Computed properties of Li3AgAu2At6 (P31m)

This crystal was derived from LiAgAt2 (P3m1; itself a constructed crystal) by replacing 66.7% of the Ag by Au in an ordered pattern.

HSE06: hybrid DFT (our DFT code), gave the structure
r2SCAN: meta-GGA DFT (our DFT code), relaxed for itself
HISS+SOC: hybrid DFT (our DFT code), at the HSE06 geometry

Computing times, on virtual CPUs of a shared Intel Xeon server
Method | k-points | One run
HSE06 (our DFT code) | 4×4×4 | 5.9 min on 12 CPUs
HSE06 (VASP) | 2×2×2 | not given
r2SCAN (our DFT code) | 4×4×4 | 3.5 min on 4 CPUs
HISS+SOC (our DFT code) | 2×2×2 | 13 min on 12 CPUs
One run is the wall time to compute the 12-atom cell from scratch, at fixed geometry with those k-points, plus any analysis of its bands, orbitals and charges, which differs between methods. Semilocal runs correct the energies, forces and stresses of HSE06 (VASP) for a coarse k-mesh, and a single run's time leaves them out.

Spin-orbit coupling splits the 6p bands of At by 2 eV or more, so the gaps, masses and densities of states of a method without it are rough. HISS is a doubly range-separated hybrid on PBE, with exact exchange only at middle range.

Band gap (eV): HSE06 gives 1.29, r2SCAN gives 0.70, HISS+SOC gives 0.83
Formation energy (eV/atom): HSE06 gives −0.873, r2SCAN gives −0.758
Volume per atom (Å³): HSE06 gives 37.14, r2SCAN gives 36.98
Harmonic-mean electron mass (m_e): r2SCAN gives 0.102

In HSE06 the gap is direct in this ordered cell; the valence edge is mainly At p and Au d; the conduction edge is mainly Au s and At s. PBEsol in our DFT code disagrees on the band gap, giving 0.24 eV. Local-orbital LDA in the program PySCF disagrees on the band gap, giving 0.27 eV.

At 0 K, PBEsol in our DFT code finds no imaginary vibration at the zone centre, though the machine-learned potential PET-MAD-S 1.6 finds a vibration that is very soft or unstable.

The crystal is trigonal (P31m). Its primitive cell in fractional coordinates:
a, b, c = 7.616, 8.22, 8.22 Å; α, β, γ = 60°, 90°, 90°
Li 0.0027 0 0.0016
Li 0.0027 0.335 0.3317
Li 0.0027 0.665 0.6667
Au 0.4958 0.3333 0
Au 0.4958 0.6667 0.3333
Ag 0.4923 0 0.6667
At 0.6216 0 0.004
At 0.6216 0.3373 0.3293
At 0.6216 0.6627 0.6667
At 0.1139 0.3333 0
At 0.1139 0.6667 0.3333
At 0.1057 0 0.6667